Relaxed structures from a DFT study of these cases:
- Al (Fm-3m)
- pseudomorphic Al on Rh(100)

They can include metastable forms and reference structures, such as a clean host or a free molecule. Learned potentials proposed many of the starting structures, and made any amorphous part.

Whole layers (AlRh9), relaxed in r2SCAN+rVV10 with the first 2 atoms held:
10
Lattice="2.6787 0 0 0 2.6787 0 0 0 37.2" pbc="T T F"
Rh 0 0 2
Rh 1.339 1.339 3.894
Rh 0 0 5.781
Rh 1.339 1.339 7.687
Rh 0 0 9.577
Rh 1.339 1.339 11.473
Rh 0 0 13.376
Rh 1.339 1.339 15.241
Rh 0 0 17.207
Al 1.339 1.339 18.869

Whole layers (AlRh9), relaxed in PBEsol with the first 2 atoms held:
10
Lattice="2.673 0 0 0 2.673 0 0 0 37.1215" pbc="T T F"
Rh 0 0 1.996
Rh 1.337 1.337 3.886
Rh 0 0 5.768
Rh 1.337 1.337 7.668
Rh 0 0 9.554
Rh 1.337 1.337 11.446
Rh 0 0 13.343
Rh 1.337 1.337 15.207
Rh 0 0 17.157
Al 1.337 1.337 18.843

Whole layers (AlRh9), relaxed in rev-vdW-DF2 with the first 2 atoms held:
10
Lattice="2.6953 0 0 0 2.6953 0 0 0 37.4306" pbc="T T F"
Rh 0 0 2.012
Rh 1.348 1.348 3.918
Rh 0 0 5.815
Rh 1.348 1.348 7.731
Rh 0 0 9.633
Rh 1.348 1.348 11.541
Rh 0 0 13.453
Rh 1.348 1.348 15.332
Rh 0 0 17.306
Al 1.348 1.348 18.989

Whole layers (AlRh9), relaxed in RPBE with the first 2 atoms held:
10
Lattice="2.725 0 0 0 2.725 0 0 0 37.8443" pbc="T T F"
Rh 0 0 2.035
Rh 1.363 1.363 3.961
Rh 0 0 5.878
Rh 1.363 1.363 7.816
Rh 0 0 9.738
Rh 1.363 1.363 11.668
Rh 0 0 13.602
Rh 1.363 1.363 15.499
Rh 0 0 17.501
Al 1.363 1.363 19.183

Whole layers (Al2Rh9), relaxed in r2SCAN+rVV10 with the first 2 atoms held:
11
Lattice="2.6787 0 0 0 2.6787 0 0 0 37.2" pbc="T T F"
Rh 0 0 2
Rh 1.339 1.339 3.894
Rh 0 0 5.781
Rh 1.339 1.339 7.687
Rh 2.678 2.678 9.576
Rh 1.339 1.339 11.472
Rh 2.678 2.678 13.374
Rh 1.339 1.339 15.25
Rh 2.678 2.678 17.196
Al 1.339 1.339 18.892
Al 2.678 2.678 21.061

Whole layers (Al2Rh9), relaxed in PBEsol with the first 2 atoms held:
11
Lattice="2.673 0 0 0 2.673 0 0 0 37.1215" pbc="T T F"
Rh 0 0 1.996
Rh 1.337 1.337 3.886
Rh 0 0 5.771
Rh 1.336 1.336 7.674
Rh 0 0 9.563
Rh 1.336 1.336 11.456
Rh 0 0 13.354
Rh 1.336 1.336 15.227
Rh 2.673 2.673 17.164
Al 1.336 1.336 18.868
Al 2.673 2.673 21.069

Whole layers (Al2Rh9), relaxed in rev-vdW-DF2 with the first 2 atoms held:
11
Lattice="2.6953 0 0 0 2.6953 0 0 0 37.4306" pbc="T T F"
Rh 0 0 2.012
Rh 1.348 1.348 3.918
Rh 0 0 5.815
Rh 1.348 1.348 7.731
Rh 0 0 9.633
Rh 1.347 1.347 11.541
Rh 0 0 13.452
Rh 1.347 1.347 15.34
Rh 0 0 17.299
Al 1.347 1.347 18.995
Al 0 0 21.216

Whole layers (Al2Rh9), relaxed in RPBE with the first 2 atoms held:
11
Lattice="2.725 0 0 0 2.725 0 0 0 37.8443" pbc="T T F"
Rh 0 0 2.035
Rh 1.363 1.363 3.961
Rh 0 0 5.878
Rh 1.362 1.362 7.817
Rh 0 0 9.739
Rh 1.362 1.362 11.668
Rh 0 0 13.601
Rh 1.362 1.362 15.508
Rh 0 0 17.492
Al 1.362 1.362 19.199
Al 0 0 21.421

Whole layers (Al3Rh9), relaxed in r2SCAN+rVV10 with the first 2 atoms held:
12
Lattice="2.6787 0 0 0 2.6787 0 0 0 37.2" pbc="T T F"
Rh 0 0 2
Rh 1.339 1.339 3.894
Rh 2.678 2.678 5.779
Rh 1.339 1.339 7.683
Rh 2.678 2.678 9.57
Rh 1.338 1.338 11.465
Rh 2.677 2.677 13.365
Rh 1.338 1.338 15.24
Rh 2.677 2.677 17.189
Al 1.338 1.338 18.872
Al 2.677 2.677 21.048
Al 1.338 1.338 23.19

Whole layers (Al3Rh9), relaxed in PBEsol with the first 2 atoms held:
12
Lattice="2.673 0 0 0 2.673 0 0 0 37.1215" pbc="T T F"
Rh 0 0 1.996
Rh 1.337 1.337 3.886
Rh 0.001 0.001 5.768
Rh 1.338 1.338 7.669
Rh 0.003 0.003 9.555
Rh 1.34 1.34 11.446
Rh 0.004 0.004 13.342
Rh 1.341 1.341 15.215
Rh 0.004 0.004 17.154
Al 1.341 1.341 18.845
Al 0.004 0.004 21.044
Al 1.341 1.341 23.217

Whole layers (Al3Rh9), relaxed in rev-vdW-DF2 with the first 2 atoms held:
12
Lattice="2.6953 0 0 0 2.6953 0 0 0 37.4306" pbc="T T F"
Rh 0 0 2.012
Rh 1.348 1.348 3.918
Rh 0 0 5.815
Rh 1.348 1.348 7.73
Rh 0 0 9.631
Rh 1.348 1.348 11.538
Rh 0.001 0.001 13.449
Rh 1.348 1.348 15.336
Rh 0.001 0.001 17.298
Al 1.348 1.348 18.982
Al 0.001 0.001 21.197
Al 1.349 1.349 23.401

Whole layers (Al3Rh9), relaxed in RPBE with the first 2 atoms held:
12
Lattice="2.725 0 0 0 2.725 0 0 0 37.8443" pbc="T T F"
Rh 0 0 2.035
Rh 1.363 1.363 3.961
Rh 0 0 5.878
Rh 1.363 1.363 7.816
Rh 0.001 0.001 9.739
Rh 1.363 1.363 11.667
Rh 0.001 0.001 13.6
Rh 1.364 1.364 15.507
Rh 0.001 0.001 17.494
Al 1.364 1.364 19.189
Al 0.001 0.001 21.416
Al 1.364 1.364 23.618

Whole layers (AlRh9), relaxed in r2SCAN+rVV10 with the first 2 atoms held:
10
Lattice="2.6787 0 0 0 2.6787 0 0 0 37.2" pbc="T T F"
Rh 0 0 2
Rh 1.339 1.339 3.894
Rh 0 0 5.779
Rh 1.339 1.339 7.683
Rh 0 0 9.576
Rh 1.339 1.339 11.473
Rh 0 0 13.355
Rh 1.339 1.339 15.274
Al 0 0 17.06
Rh 1.339 1.339 18.715

Whole layers (AlRh9), relaxed in PBEsol with the first 2 atoms held:
10
Lattice="2.673 0 0 0 2.673 0 0 0 37.1215" pbc="T T F"
Rh 0 0 1.996
Rh 1.337 1.337 3.886
Rh 0 0 5.766
Rh 1.337 1.337 7.665
Rh 0 0 9.555
Rh 1.337 1.337 11.447
Rh 0 0 13.326
Rh 1.337 1.337 15.233
Al 0 0 17.034
Rh 1.337 1.337 18.694

Whole layers (AlRh9), relaxed in rev-vdW-DF2 with the first 2 atoms held:
10
Lattice="2.6953 0 0 0 2.6953 0 0 0 37.4306" pbc="T T F"
Rh 0 0 2.012
Rh 1.348 1.348 3.918
Rh 0 0 5.814
Rh 1.348 1.348 7.729
Rh 0 0 9.634
Rh 1.348 1.348 11.542
Rh 0 0 13.436
Rh 1.348 1.348 15.366
Al 0 0 17.159
Rh 1.348 1.348 18.821

Whole layers (AlRh9), relaxed in RPBE with the first 2 atoms held:
10
Lattice="2.725 0 0 0 2.725 0 0 0 37.8443" pbc="T T F"
Rh 0 0 2.035
Rh 1.363 1.363 3.961
Rh 0 0 5.877
Rh 1.363 1.363 7.814
Rh 0 0 9.741
Rh 1.363 1.363 11.67
Rh 0 0 13.585
Rh 1.363 1.363 15.537
Al 0 0 17.346
Rh 1.363 1.363 19.019
